Relaxed structures from a DFT study of atomic O adsorbed on Rh(111)

They can include metastable forms and reference structures, such as a clean host or a free molecule. Learned potentials proposed many of the starting structures, and made any amorphous part.

A slab (ORh64), relaxed in rev-vdW-DF2 with the first 32 atoms held:
65
Lattice="10.7803 0 0 -5.3901 9.336 0 0 0 20" pbc="T T F"
Rh 0 1.556 6
Rh 2.695 1.556 6
Rh 5.39 1.556 6
Rh 8.085 1.556 6
Rh -1.347 3.89 6
Rh 1.347 3.89 6
Rh 4.043 3.89 6
Rh 6.738 3.89 6
Rh -2.695 6.224 6
Rh 0 6.224 6
Rh 2.695 6.224 6
Rh 5.39 6.224 6
Rh -4.043 8.558 6
Rh -1.348 8.558 6
Rh 1.348 8.558 6
Rh 4.043 8.558 6
Rh 1.347 0.778 8.2
Rh 4.043 0.778 8.2
Rh 6.738 0.778 8.2
Rh 9.433 0.778 8.2
Rh 0 3.112 8.2
Rh 2.695 3.112 8.2
Rh 5.39 3.112 8.2
Rh 8.085 3.112 8.2
Rh -1.347 5.446 8.2
Rh 1.347 5.446 8.2
Rh 4.043 5.446 8.2
Rh 6.738 5.446 8.2
Rh -2.695 7.78 8.2
Rh 0 7.78 8.2
Rh 2.695 7.78 8.2
Rh 5.39 7.78 8.2
Rh 1.342 7.005 10.339
Rh 10.772 0 10.356
Rh 1.342 2.339 10.356
Rh 4.039 2.337 10.369
Rh 6.734 2.335 10.363
Rh 9.423 2.338 10.366
Rh 0.003 4.678 10.38
Rh 2.688 4.679 10.372
Rh 5.385 4.67 10.361
Rh 8.082 4.67 10.363
Rh -1.341 7.002 10.375
Rh 4.029 7.001 10.372
Rh 6.733 7.002 10.369
Rh -2.694 9.334 10.355
Rh 0.003 9.329 10.375
Rh 2.687 9.327 10.38
Rh -0.008 1.559 12.523
Rh 2.688 1.561 12.526
Rh 5.39 1.559 12.533
Rh 8.072 1.559 12.532
Rh 1.344 3.848 12.525
Rh -1.358 3.899 12.532
Rh 4.037 3.896 12.534
Rh 6.73 3.894 12.53
Rh -2.698 6.222 12.533
Rh 5.382 6.225 12.534
Rh -4.051 8.56 12.526
Rh -1.399 8.587 12.524
Rh 4.076 8.58 12.525
Rh -0.041 6.21 12.617
Rh 2.728 6.203 12.613
Rh 1.338 8.599 12.616
O 1.349 7.001 13.791

A slab (ORh64), relaxed in rev-vdW-DF2 with the first 32 atoms held:
65
Lattice="10.7803 0 0 -5.3901 9.336 0 0 0 20" pbc="T T F"
Rh 0 1.556 6
Rh 2.695 1.556 6
Rh 5.39 1.556 6
Rh 8.085 1.556 6
Rh -1.347 3.89 6
Rh 1.347 3.89 6
Rh 4.043 3.89 6
Rh 6.738 3.89 6
Rh -2.695 6.224 6
Rh 0 6.224 6
Rh 2.695 6.224 6
Rh 5.39 6.224 6
Rh -4.043 8.558 6
Rh -1.348 8.558 6
Rh 1.348 8.558 6
Rh 4.043 8.558 6
Rh 1.347 0.778 8.2
Rh 4.043 0.778 8.2
Rh 6.738 0.778 8.2
Rh 9.433 0.778 8.2
Rh 0 3.112 8.2
Rh 2.695 3.112 8.2
Rh 5.39 3.112 8.2
Rh 8.085 3.112 8.2
Rh -1.347 5.446 8.2
Rh 1.347 5.446 8.2
Rh 4.043 5.446 8.2
Rh 6.738 5.446 8.2
Rh -2.695 7.78 8.2
Rh 0 7.78 8.2
Rh 2.695 7.78 8.2
Rh 5.39 7.78 8.2
Rh 2.69 0.001 10.365
Rh 5.388 0.002 10.363
Rh 8.078 0.001 10.366
Rh 10.777 0.002 10.363
Rh 1.342 2.337 10.361
Rh 4.039 2.338 10.365
Rh 6.733 2.35 10.382
Rh 9.425 2.338 10.364
Rh -0.007 4.673 10.364
Rh 2.692 4.67 10.363
Rh 5.388 4.672 10.361
Rh 8.08 4.671 10.359
Rh -1.363 6.998 10.382
Rh 1.343 7.007 10.366
Rh 4.048 6.999 10.38
Rh 6.733 7.002 10.361
Rh -0.01 1.557 12.529
Rh 2.698 1.555 12.53
Rh 5.389 1.568 12.528
Rh 8.074 1.568 12.531
Rh -1.306 3.866 12.531
Rh 1.342 3.899 12.529
Rh 3.989 3.871 12.529
Rh -0.016 6.227 12.531
Rh 2.696 6.227 12.53
Rh -4.053 8.614 12.529
Rh -1.359 8.553 12.528
Rh 1.341 8.562 12.533
Rh 4.04 8.556 12.53
Rh 6.737 3.872 12.614
Rh -2.679 6.234 12.614
Rh 5.356 6.244 12.62
O 6.718 5.457 13.826
